Relaxed crystal structures

AgZnInTe3 (C222), relaxed in r2SCAN+rVV10:
{"group": "C222", "cell": {"a": 6.295, "b": 18.97, "c": 6.343}, "sites": [["Zn", "2a", 0, 0, 0], ["Zn", "2c", 0.5, 0, 0.5], ["Ag", "4g", 0, 0.3364, 0], ["In", "4h", 0, 0.1629, 0.5], ["Te", "8l", 0.2542, 0.0763, 0.2441], ["Te", "4k", 0.25, 0.25, 0.7563]]}

InAsTe3 (P21/c), relaxed in r2SCAN+rVV10:
{"group": "P2_1/c", "cell": {"a": 8.653, "b": 12.818, "c": 6.474, "beta": 111.04}, "sites": [["In", "4e", 1.0121, 0.8427, 0.6714], ["As", "4e", 0.3083, 0.9039, 0.3326], ["Te", "4e", 0.343, 0.867, 0.9488], ["Te", "4e", 0.3149, 0.1115, 0.3618], ["Te", "4e", 0.978, 0.8815, 0.2227]]}
